Relaxed structures: Fm-3m TiN(100) on P42/mnm ZnSb2O6(100)

10 cells of TiN(100) on 2 of ZnSb2O6(100), with [021] along [001]; the film is strained by −1.4% and −1.8% in the plane and +0.8% along its normal. The learned potential PET-MAD placed the film on the substrate, for up to three pairs of terminations. DFT then relaxed up to 6 Å on each side of the interface, with the rest of the substrate held and the rest of the film rigid, and the same atoms of each slab alone.

The interface (60 N, 96 O, 32 Sb, 60 Ti and 16 Zn atoms), relaxed in r2SCAN+rVV10:
264
Lattice="0 9.299 0 -9.3351 0 0 0 0 44.8" pbc="T T F"
O -6.393 2.947 6.659
O -1.725 2.947 6.659
O -6.387 6.352 6.66
O -1.719 6.352 6.66
O -6.223 0 6.821
O -1.555 0 6.821
Zn -6.763 4.65 7.498
Zn -2.095 4.65 7.498
Sb -6.948 1.566 7.808
Sb -2.281 1.566 7.808
Sb -6.947 7.731 7.807
Sb -2.28 7.731 7.807
O -8.048 0 8.523
O -3.381 0 8.523
O -8.093 3.003 8.601
O -3.426 3.003 8.601
O -8.093 6.295 8.6
O -3.425 6.295 8.6
O -5.625 4.65 9.226
O -0.957 4.65 9.226
O -5.669 1.577 9.272
O -1.002 1.577 9.272
O -5.67 7.724 9.273
O -1.003 7.724 9.273
Sb -4.685 3.098 10.107
Sb -0.017 3.098 10.107
Sb -4.685 6.203 10.106
Sb -0.017 6.203 10.106
Zn -9.304 0.002 10.16
Zn -4.637 0.002 10.16
O -8.39 1.612 11.029
O -3.723 1.612 11.029
O -8.449 4.651 10.978
O -3.781 4.651 10.978
O -8.39 7.689 11.028
O -3.722 7.689 11.028
O -6.064 3.051 11.54
O -1.397 3.051 11.54
O -6.064 6.248 11.542
O -1.396 6.248 11.542
O -6.107 0.001 11.584
O -1.44 0.001 11.584
Sb -7.001 1.559 12.459
Sb -2.334 1.559 12.459
Zn -7.001 4.65 12.459
Zn -2.334 4.65 12.459
Sb -7.001 7.74 12.459
Sb -2.334 7.74 12.459
O -7.886 0 13.343
O -3.218 0 13.343
O -7.931 3.04 13.389
O -3.264 3.04 13.389
O -7.931 6.259 13.389
O -3.264 6.259 13.389
O -5.598 1.609 13.862
O -0.93 1.609 13.862
O -5.552 4.65 13.908
O -0.885 4.65 13.908
O -5.598 7.689 13.862
O -0.93 7.689 13.862
Zn -4.668 0 14.792
Zn 0 0 14.792
Sb -4.668 3.091 14.792
Sb 0 3.091 14.792
Sb -4.668 6.208 14.792
Sb 0 6.208 14.792
O -8.405 1.609 15.722
O -3.737 1.609 15.722
O -8.45 4.65 15.677
O -3.783 4.65 15.677
O -8.405 7.689 15.722
O -3.737 7.689 15.722
O -6.117 0 16.242
O -1.449 0 16.242
O -6.071 3.04 16.196
O -1.404 3.04 16.196
O -6.071 6.259 16.196
O -1.404 6.259 16.196
Sb -7.001 1.559 17.126
Sb -2.334 1.559 17.126
Zn -7.001 4.65 17.126
Zn -2.334 4.65 17.126
Sb -7.001 7.74 17.126
Sb -2.334 7.74 17.126
O -7.886 0 18.011
O -3.218 0 18.011
O -7.931 3.04 18.056
O -3.264 3.04 18.056
O -7.931 6.259 18.056
O -3.264 6.259 18.056
O -5.598 1.609 18.53
O -0.93 1.609 18.53
O -5.598 7.689 18.53
O -0.93 7.689 18.53
O -5.552 4.65 18.575
O -0.885 4.65 18.575
Zn -4.668 0 19.46
Zn 0 0 19.46
Sb -4.668 3.091 19.46
Sb 0 3.091 19.46
Sb -4.668 6.208 19.46
Sb 0 6.208 19.46
O -8.435 1.611 20.406
O -3.736 1.612 20.396
O -8.457 4.643 20.369
O -3.779 4.646 20.367
O -8.422 7.684 20.405
O -3.736 7.68 20.414
O -6.114 6.193 20.833
O -6.142 0.029 20.871
O -6.064 3.046 20.912
O -1.39 3.062 20.878
O -1.37 6.26 20.926
O -1.436 9.267 20.892
Sb -2.284 1.544 21.736
Sb -6.991 7.706 21.743
Sb -7.031 1.565 21.777
Sb -2.326 7.735 21.837
Zn -7.009 4.623 21.879
Zn -2.308 4.677 21.858
O -3.199 0.045 22.659
O -3.198 2.989 22.741
O -7.845 9.269 22.65
O -7.932 2.98 22.833
O -7.867 6.249 22.835
O -3.249 6.302 22.805
O -5.503 7.705 22.964
O -0.906 1.501 23.168
O -5.668 1.612 23.277
O -0.779 4.607 23.316
O -0.933 7.748 23.319
O -5.383 4.557 23.357
Zn -4.846 9.284 23.777
Zn -9.189 9.246 24.033
Sb -0.085 2.939 24.226
Sb -4.549 2.999 24.153
Sb -9.296 6.167 24.262
Sb -4.695 6.309 24.268
O -8.546 1.395 25.219
O -7.216 7.938 25.237
O -1.75 2.961 25.338
O -4.019 8.659 25.327
O -8.506 4.235 25.354
O -2.973 5.758 25.364
Ti -6.881 7.869 26.897
Ti -2.075 3.155 27.108
Ti -3.014 5.933 27.117
Ti -4.005 8.735 27.081
Ti -7.824 1.344 27.152
N -5.903 0.413 27.349
Ti -8.639 4.138 27.331
N -3.071 1.322 27.415
N -6.784 3.182 27.371
N -3.993 4.094 27.414
N -1.177 5.04 27.442
N -7.721 6 27.427
N -4.936 6.896 27.384
N -2.124 7.834 27.409
N -8.704 8.778 27.417
Ti -4.934 2.252 27.504
N -0.272 2.271 27.504
Ti -5.864 5.081 27.526
Ti -0.262 6.911 27.532
Ti -1.226 0.398 27.551
Ti -5.874 0.356 29.512
N -1.199 0.384 29.51
N -7.736 1.33 29.455
Ti -3.085 1.322 29.542
N -4.942 2.26 29.483
Ti -6.83 3.151 29.527
N -2.138 3.174 29.504
N -8.652 4.137 29.489
Ti -3.948 4.136 29.54
N -5.857 5.04 29.491
Ti -7.713 6.005 29.543
N -3.067 5.976 29.504
Ti -4.933 6.945 29.523
N -0.27 6.918 29.507
N -6.8 7.831 29.523
Ti -8.608 8.787 29.54
N -3.999 8.775 29.488
Ti -0.273 2.292 29.562
Ti -1.208 5.022 29.555
Ti -2.191 7.809 29.554
Ti -1.199 0.407 31.594
Ti -7.728 1.323 31.621
Ti -4.932 2.247 31.581
Ti -2.127 3.202 31.646
Ti -8.674 4.107 31.613
Ti -5.863 5.059 31.585
Ti -3.063 5.973 31.639
Ti -0.264 6.899 31.593
Ti -4.011 8.752 31.639
N -5.866 0.398 31.677
N -3.067 1.326 31.692
N -0.264 2.256 31.701
N -6.796 3.189 31.682
N -4 4.117 31.688
N -1.197 5.047 31.697
N -7.73 5.98 31.694
N -4.932 6.906 31.683
N -2.133 7.836 31.691
Ti -6.79 7.853 31.654
N -8.665 8.767 31.688
Ti -5.866 0.399 33.81
N -1.196 0.398 33.776
N -7.731 1.327 33.776
Ti -3.065 1.328 33.81
N -4.931 2.257 33.776
Ti -0.264 2.258 33.81
Ti -6.799 3.188 33.81
N -2.13 3.187 33.776
N -8.665 4.117 33.776
Ti -3.998 4.118 33.81
N -5.864 5.047 33.776
Ti -1.198 5.048 33.81
Ti -7.732 5.978 33.81
N -3.064 5.977 33.776
Ti -4.932 6.908 33.81
N -0.263 6.907 33.776
N -6.798 7.837 33.776
Ti -2.131 7.838 33.81
Ti -8.666 8.768 33.81
N -3.997 8.767 33.776
N -5.866 0.397 35.918
Ti -1.2 0.396 35.896
Ti -7.735 1.326 35.896
N -3.066 1.327 35.918
Ti -4.934 2.256 35.896
N -0.265 2.256 35.918
N -6.8 3.186 35.918
Ti -2.134 3.186 35.896
Ti -8.668 4.116 35.896
N -3.999 4.116 35.918
Ti -5.868 5.046 35.896
N -1.199 5.046 35.918
N -7.733 5.976 35.918
Ti -3.067 5.976 35.896
N -4.933 6.906 35.918
Ti -0.267 6.906 35.896
Ti -6.801 7.836 35.896
N -2.132 7.836 35.918
N -8.667 8.766 35.918
Ti -4.001 8.765 35.896
Ti -5.866 0.396 37.914
Ti -3.065 1.326 37.914
Ti -0.264 2.256 37.914
Ti -6.799 3.186 37.914
Ti -3.998 4.116 37.914
Ti -1.198 5.045 37.914
Ti -7.732 5.975 37.914
Ti -4.932 6.905 37.914
Ti -2.131 7.835 37.914
Ti -8.666 8.765 37.914
N -1.197 0.398 38.115
N -7.732 1.328 38.115
N -4.931 2.258 38.115
N -2.131 3.188 38.115
N -8.665 4.118 38.115
N -5.865 5.048 38.115
N -3.064 5.977 38.115
N -0.264 6.907 38.115
N -6.798 7.837 38.115
N -3.998 8.767 38.115

The strained slab of Fm-3m TiN(100) alone (60 N and 60 Ti atoms), relaxed in r2SCAN+rVV10:
120
Lattice="0 9.299 0 -9.3351 0 0 0 0 24" pbc="T T F"
N -5.851 0.388 6.638
N -3.051 1.318 6.638
N -0.25 2.248 6.638
N -6.785 3.178 6.638
N -3.984 4.108 6.638
N -1.184 5.038 6.638
N -7.718 5.968 6.638
N -4.918 6.897 6.638
N -2.117 7.827 6.638
N -8.652 8.757 6.638
Ti -1.184 0.388 6.827
Ti -7.718 1.318 6.827
Ti -4.918 2.248 6.827
Ti -2.117 3.178 6.827
Ti -8.652 4.108 6.827
Ti -5.851 5.038 6.827
Ti -3.051 5.968 6.827
Ti -0.25 6.897 6.827
Ti -6.785 7.827 6.827
Ti -3.984 8.757 6.827
N -1.184 0.388 8.813
N -7.718 1.318 8.813
N -4.918 2.248 8.813
N -2.117 3.178 8.813
N -8.652 4.108 8.813
N -5.851 5.038 8.813
N -3.051 5.968 8.813
N -0.25 6.898 8.813
N -6.785 7.827 8.813
N -3.984 8.757 8.813
Ti -5.851 0.388 8.861
Ti -3.051 1.318 8.86
Ti -0.25 2.248 8.86
Ti -6.785 3.178 8.86
Ti -3.984 4.108 8.86
Ti -1.184 5.038 8.86
Ti -7.718 5.968 8.86
Ti -4.918 6.898 8.861
Ti -2.117 7.827 8.86
Ti -8.652 8.757 8.86
Ti -1.183 0.389 10.906
Ti -7.718 1.318 10.906
Ti -4.917 2.248 10.906
Ti -2.117 3.178 10.906
Ti -8.651 4.108 10.906
Ti -5.851 5.038 10.906
Ti -3.05 5.968 10.906
Ti -0.25 6.898 10.906
Ti -6.784 7.828 10.906
Ti -3.984 8.758 10.906
N -5.851 0.389 10.976
N -3.05 1.318 10.976
N -0.25 2.248 10.976
N -6.784 3.178 10.976
N -3.984 4.108 10.976
N -1.183 5.038 10.976
N -7.718 5.968 10.976
N -4.917 6.898 10.977
N -2.117 7.828 10.976
N -8.652 8.758 10.976
N -1.183 0.388 13.049
N -7.717 1.318 13.049
N -4.917 2.248 13.049
N -2.116 3.178 13.049
N -8.651 4.108 13.049
N -5.85 5.038 13.049
N -3.05 5.968 13.049
N -0.249 6.897 13.049
N -6.784 7.827 13.049
N -3.983 8.757 13.049
Ti -5.851 0.389 13.083
Ti -3.051 1.319 13.083
Ti -0.25 2.249 13.083
Ti -6.785 3.179 13.083
Ti -3.984 4.109 13.083
Ti -1.184 5.038 13.083
Ti -7.719 5.968 13.083
Ti -4.918 6.898 13.083
Ti -2.117 7.828 13.083
Ti -8.652 8.758 13.083
N -5.852 0.387 15.191
Ti -1.186 0.387 15.169
Ti -7.721 1.317 15.169
N -3.052 1.317 15.191
Ti -4.92 2.247 15.169
N -0.251 2.247 15.191
N -6.786 3.177 15.191
Ti -2.12 3.177 15.169
Ti -8.655 4.106 15.169
N -3.985 4.107 15.191
Ti -5.854 5.036 15.169
N -1.185 5.037 15.191
N -7.719 5.966 15.191
Ti -3.054 5.966 15.169
N -4.919 6.896 15.191
Ti -0.253 6.896 15.169
Ti -6.787 7.826 15.169
N -2.118 7.826 15.191
N -8.653 8.756 15.191
Ti -3.987 8.756 15.169
Ti -5.851 0.387 17.188
Ti -3.051 1.316 17.188
Ti -0.25 2.246 17.188
Ti -6.785 3.176 17.188
Ti -3.984 4.106 17.188
Ti -1.184 5.036 17.188
Ti -7.719 5.966 17.188
Ti -4.918 6.896 17.188
Ti -2.117 7.826 17.188
Ti -8.652 8.756 17.188
N -1.183 0.389 17.389
N -7.718 1.319 17.389
N -4.917 2.248 17.389
N -2.116 3.178 17.389
N -8.651 4.108 17.389
N -5.851 5.038 17.389
N -3.05 5.968 17.389
N -0.249 6.898 17.389
N -6.784 7.828 17.389
N -3.983 8.758 17.389
